Relaxed structures: MoCu3Se4

One point defect at a time was put into MoCu3Se4: Se vacancy; Cu-on-Se antisite; Se-on-Mo antisite. The perfect cell has 32 atoms. Its lattice was held, and the atoms relaxed.

MoCu3Se4 (P-43m), relaxed in r2SCAN+D3(BJ):
{"group": "P-43m", "cell": {"a": 5.536}, "sites": [["Cu", "3d", 0, 0, 0.5], ["Mo", "1a", 0, 0, 0], ["Se", "4e", 0.253, 0.253, 0.253]]}

A neutral Se vacancy in MoCu3Se4 (P-43m), 32-atom cell, relaxed in r2SCAN:
{"group": "R3m", "cell": {"a": 15.854, "c": 9.708}, "sites": [["Cu", "9b", 0.0825, 0.1651, 0.9209], ["Cu", "9b", 0.1477, 0.0738, 0.5718], ["Cu", "18c", 0.0024, 0.2555, 0.2514], ["Mo", "3a", 0, 0, 0.7469], ["Mo", "9b", 0.1682, 0.3364, 0.0854], ["Se", "9b", 0.0002, 0.5001, 0.5042], ["Se", "9b", 0.0856, 0.1713, 0.1683], ["Se", "9b", 0.1651, 0.0826, 0.8348], ["Se", "18c", 0.0007, 0.2426, 0.5002]]}

A neutral Se vacancy in MoCu3Se4 (P-43m), 32-atom cell, relaxed in PBEsol:
{"group": "R3m", "cell": {"a": 15.598, "c": 9.552}, "sites": [["Cu", "9b", 0.0829, 0.1659, 0.9205], ["Cu", "9b", 0.1449, 0.0724, 0.5704], ["Cu", "18c", 0.0026, 0.2565, 0.2512], ["Mo", "3a", 0, 0, 0.75], ["Mo", "9b", 0.1687, 0.3373, 0.0852], ["Se", "9b", 0.0849, 0.1698, 0.1695], ["Se", "9b", 0.1668, 0.3336, 0.8332], ["Se", "9b", 0.1683, 0.0842, 0.8363], ["Se", "18c", 0.0036, 0.2431, 0.5017]]}

A neutral Se vacancy in MoCu3Se4 (P-43m), 32-atom cell, relaxed in r2SCAN+D3(BJ):
{"group": "R3m", "cell": {"a": 15.659, "c": 9.589}, "sites": [["Cu", "9b", 0.0825, 0.1651, 0.9213], ["Cu", "9b", 0.1421, 0.0711, 0.5666], ["Cu", "18c", 0.0026, 0.2564, 0.2518], ["Mo", "3a", 0, 0, 0.7476], ["Mo", "9b", 0.1685, 0.3371, 0.0857], ["Se", "9b", 0.0001, 0.5001, 0.5014], ["Se", "9b", 0.0849, 0.1698, 0.17], ["Se", "9b", 0.1678, 0.0839, 0.8358], ["Se", "18c", 0.0029, 0.2427, 0.5019]]}

A neutral Cu-on-Se antisite in MoCu3Se4 (P-43m), 32-atom cell, relaxed in r2SCAN:
{"group": "R3m", "cell": {"a": 15.854, "c": 9.708}, "sites": [["Cu", "3a", 0, 0, 0.4807], ["Cu", "9b", 0.0808, 0.1616, 0.9218], ["Cu", "9b", 0.1623, 0.0812, 0.5773], ["Cu", "18c", 0.0823, 0.4152, 0.9177], ["Mo", "3a", 0, 0, 0.7305], ["Mo", "9b", 0.0022, 0.5011, 0.7537], ["Se", "9b", 0.0032, 0.5016, 0.5057], ["Se", "9b", 0.0829, 0.1657, 0.171], ["Se", "9b", 0.165, 0.0825, 0.8348], ["Se", "18c", 0.0868, 0.4188, 0.1664]]}

A neutral Cu-on-Se antisite in MoCu3Se4 (P-43m), 32-atom cell, relaxed in PBEsol:
{"group": "R3m", "cell": {"a": 15.598, "c": 9.552}, "sites": [["Cu", "3a", 0, 0, 0.476], ["Cu", "9b", 0.0804, 0.1608, 0.922], ["Cu", "9b", 0.1627, 0.0813, 0.5777], ["Cu", "18c", 0.0828, 0.4151, 0.9175], ["Mo", "3a", 0, 0, 0.7317], ["Mo", "9b", 0.003, 0.5015, 0.7537], ["Se", "9b", 0.004, 0.502, 0.5017], ["Se", "9b", 0.0811, 0.1623, 0.1733], ["Se", "9b", 0.1679, 0.084, 0.8355], ["Se", "18c", 0.0009, 0.2478, 0.5009]]}

A neutral Cu-on-Se antisite in MoCu3Se4 (P-43m), 32-atom cell, relaxed in r2SCAN+D3(BJ):
{"group": "R3m", "cell": {"a": 15.659, "c": 9.589}, "sites": [["Cu", "3a", 0, 0, 0.4745], ["Cu", "9b", 0.0806, 0.1612, 0.9221], ["Cu", "9b", 0.1619, 0.081, 0.5767], ["Cu", "18c", 0.0824, 0.415, 0.9179], ["Mo", "3a", 0, 0, 0.7296], ["Mo", "9b", 0.0024, 0.5012, 0.754], ["Se", "9b", 0.0036, 0.5018, 0.5028], ["Se", "9b", 0.0816, 0.1633, 0.1728], ["Se", "9b", 0.1675, 0.0838, 0.8353], ["Se", "18c", 0.0008, 0.2476, 0.5011]]}

A neutral Se-on-Mo antisite in MoCu3Se4 (P-43m), 32-atom cell, relaxed in r2SCAN:
{"group": "I-43m", "cell": {"a": 11.21}, "sites": [["Cu", "12d", 0, 0.25, 0.5], ["Cu", "12e", 0, 0, 0.2314], ["Mo", "6b", 0, 0, 0.5], ["Se", "2a", 0, 0, 0], ["Se", "8c", 0.1412, 0.1412, 0.1412], ["Se", "24g", 0.1224, 0.1224, 0.626]]}

A neutral Se-on-Mo antisite in MoCu3Se4 (P-43m), 32-atom cell, relaxed in PBEsol:
{"group": "I-43m", "cell": {"a": 11.03}, "sites": [["Cu", "12d", 0, 0.25, 0.5], ["Cu", "12e", 0, 0, 0.2346], ["Mo", "6b", 0, 0, 0.5], ["Se", "2a", 0, 0, 0], ["Se", "8c", 0.1429, 0.1429, 0.1429], ["Se", "24g", 0.1246, 0.1246, 0.6282]]}

A neutral Se-on-Mo antisite in MoCu3Se4 (P-43m), 32-atom cell, relaxed in r2SCAN+D3(BJ):
{"group": "I-43m", "cell": {"a": 11.073}, "sites": [["Cu", "12d", 0, 0.25, 0.5], ["Cu", "12e", 0, 0, 0.2314], ["Mo", "6b", 0, 0, 0.5], ["Se", "2a", 0, 0, 0], ["Se", "8c", 0.1437, 0.1437, 0.1437], ["Se", "24g", 0.124, 0.124, 0.628]]}
